Relaxed point defects in As4Se5Te (P21)

Each is one defect in a periodic cell, named by the atoms that it adds and removes. Nearby atoms may have rearranged, and its site needn't be the most stable one. Unless it was free, the lattice is the bulk crystal's, which may come from another functional.

One interstitial H atom (As24HSe30Te6, charge +1), loosely relaxed in r2SCAN+rVV10:
61
Lattice="0 -10.0293 0 -12.3052 0 0.0017 0.1159 0 -13.0953" pbc="T T T"
H -11.09 -9.028 -12.882
As -9.137 -6.715 -12.599
As -5.838 -7.033 -12.515
Se -4.442 -3.02 -12.251
Se -7.848 -1.284 -12.113
Se -1.12 -0.953 -12.115
Se -4.908 -9.172 -11.913
Te -1.446 -6.986 -11.871
Se -10.155 -8.799 -11.691
As -0.173 -3.084 -11.494
As -8.894 -3.328 -11.442
As -3.202 -8.356 -10.383
As -12.038 -7.988 -10.107
Se -7.171 -4.123 -9.9
Se -1.854 -3.799 -9.905
Te -10.629 -1.956 -9.94
Se -4.203 -6.261 -9.773
Se -10.97 -5.88 -9.684
Se -7.628 -7.907 -9.551
As -6.209 -1.993 -9.317
As -2.89 -1.739 -9.28
As -5.864 -6.951 -8.152
As -9.228 -6.687 -8.143
Se -4.489 -2.96 -7.879
Se -1.159 -0.896 -7.765
Se -7.894 -1.228 -7.741
Se -4.959 -9.109 -7.559
Se -10.244 -8.778 -7.559
Te -1.479 -6.914 -7.564
As -8.94 -3.28 -7.083
As -0.195 -3.023 -7.144
As -3.202 -8.345 -6.07
As -11.946 -8.06 -5.987
Se -7.218 -4.107 -5.555
Se -1.886 -3.782 -5.579
Te -10.664 -1.911 -5.569
Se -11 -5.914 -5.385
Se -7.639 -7.952 -5.259
Se -4.196 -6.269 -5.35
As -6.255 -1.989 -4.94
As -2.924 -1.735 -4.919
As -9.251 -6.72 -3.879
As -5.918 -7.008 -3.801
Se -4.522 -2.979 -3.539
Se -1.19 -0.93 -3.385
Se -10.264 -8.809 -3.27
Se -7.925 -1.261 -3.33
Se -4.998 -9.154 -3.195
Te -1.558 -6.974 -3.198
As -0.245 -3.068 -2.785
As -8.976 -3.323 -2.726
As -3.267 -8.373 -1.672
As -11.97 -8.109 -1.732
Se -7.26 -4.168 -1.193
Se -1.927 -3.828 -1.213
Te -10.706 -1.978 -1.2
Se -4.266 -6.297 -1.002
Se -11.039 -6.006 -0.971
Se -7.695 -7.991 -0.863
As -6.278 -2.053 -0.594
As -2.963 -1.78 -0.55

One interstitial H atom (As24HSe30Te6, charge -1), loosely relaxed in r2SCAN+rVV10:
61
Lattice="0 -10.0293 0 -12.3052 0 0.0017 0.1159 0 -13.0953" pbc="T T T"
As -5.841 -7 -12.651
As -9.213 -6.716 -12.549
Se -4.472 -3.003 -12.228
Se -7.861 -1.185 -12.07
Se -1.174 -0.931 -12.133
Se -4.941 -9.122 -11.937
Se -10.236 -8.773 -11.875
Te -1.516 -6.932 -11.937
As -0.211 -3.038 -11.453
As -8.943 -3.226 -11.427
As -3.219 -8.296 -10.402
As -11.953 -7.988 -10.333
Se -7.238 -4.053 -9.874
Se -1.888 -3.766 -9.867
Te -10.685 -1.862 -9.925
Se -4.258 -6.238 -9.752
Se -10.984 -5.851 -9.791
Se -7.638 -7.875 -9.56
As -6.252 -1.941 -9.27
As -2.928 -1.708 -9.223
As -9.287 -6.67 -8.189
As -5.909 -6.938 -8.117
Se -4.535 -2.947 -7.849
Se -7.924 -1.143 -7.703
Se -1.235 -0.894 -7.671
Se -10.341 -8.736 -7.634
Se -5.028 -9.085 -7.474
Te -1.616 -6.954 -7.548
As -9.022 -3.18 -7.081
As -0.265 -3.034 -7.059
As -12.045 -8.028 -6.037
As -3.327 -8.339 -5.854
Se -7.339 -4.06 -5.568
Se -1.895 -3.849 -5.496
Te -10.729 -1.858 -5.525
Se -11.118 -5.872 -5.448
Se -7.767 -7.755 -5.311
Se -4.315 -6.233 -5.229
As -6.269 -2.014 -4.874
As -2.992 -1.774 -4.799
As -9.363 -6.608 -3.919
As -6.013 -7.018 -3.684
H -6.563 -5.56 -3.617
Se -4.501 -9.597 -3.461
Se -4.579 -3.118 -3.498
Se -7.918 -1.203 -3.295
Se -1.22 -1.012 -3.298
Se -10.279 -8.721 -3.236
Te -1.503 -6.99 -3.198
As -9.011 -3.246 -2.68
As -0.25 -3.142 -2.745
As -3.2 -8.553 -1.812
As -11.963 -8.074 -1.639
Se -4.328 -6.432 -1.254
Se -1.943 -3.882 -1.162
Te -10.759 -1.905 -1.191
Se -7.328 -4.087 -1.105
Se -11.066 -5.922 -0.97
Se -7.752 -7.921 -0.914
As -2.988 -1.809 -0.566
As -6.296 -1.987 -0.55

One interstitial H atom (As24HSe30Te6, atomic moments summing to 0.6 μB), relaxed in r2SCAN+rVV10:
61
Lattice="0 -10.0293 0 -12.3052 0 0.0017 0.1159 0 -13.0953" pbc="T T T"
As -5.868 -6.992 -12.647
As -9.214 -6.722 -12.609
Se -4.48 -2.99 -12.203
Se -7.88 -1.214 -12.07
Se -1.159 -0.918 -12.092
Se -4.94 -9.11 -11.967
Se -10.241 -8.781 -11.94
Te -1.497 -6.913 -11.932
As -8.941 -3.257 -11.402
As -0.201 -3.035 -11.44
As -3.22 -8.293 -10.432
As -11.941 -8.028 -10.383
Se -7.225 -4.065 -9.859
Se -1.887 -3.764 -9.862
Te -10.666 -1.875 -9.903
Se -4.252 -6.233 -9.774
Se -10.997 -5.887 -9.786
Se -7.654 -7.908 -9.609
As -6.253 -1.945 -9.264
As -2.926 -1.705 -9.228
As -5.93 -6.948 -8.181
As -9.278 -6.685 -8.231
Se -4.531 -2.94 -7.847
Se -7.927 -1.17 -7.684
Se -1.212 -0.882 -7.693
Se -10.301 -8.751 -7.594
Se -5.003 -9.074 -7.526
Te -1.559 -6.935 -7.549
As -9.014 -3.212 -7.07
As -0.249 -3.014 -7.085
As -3.279 -8.281 -5.977
As -11.996 -8.041 -6.01
Se -7.306 -4.077 -5.551
Se -1.917 -3.799 -5.525
Te -10.719 -1.876 -5.52
Se -11.071 -5.892 -5.402
Se -7.743 -7.866 -5.26
Se -4.296 -6.188 -5.335
As -6.29 -2 -4.894
As -2.976 -1.751 -4.844
As -9.348 -6.679 -3.859
As -5.932 -7.075 -3.822
H -6.564 -5.692 -3.501
Se -4.573 -3.032 -3.488
Se -7.948 -1.227 -3.299
Se -1.227 -0.962 -3.329
Se -4.745 -9.476 -3.192
Se -10.315 -8.774 -3.22
Te -1.529 -6.963 -3.203
As -9.021 -3.274 -2.678
As -0.276 -3.094 -2.718
As -3.201 -8.442 -1.715
As -12.002 -8.072 -1.64
Se -4.353 -6.365 -1.236
Te -10.752 -1.917 -1.174
Se -7.321 -4.112 -1.114
Se -1.961 -3.833 -1.14
Se -11.077 -5.923 -1.018
Se -7.741 -7.948 -0.947
As -6.311 -1.999 -0.54
As -2.997 -1.771 -0.511
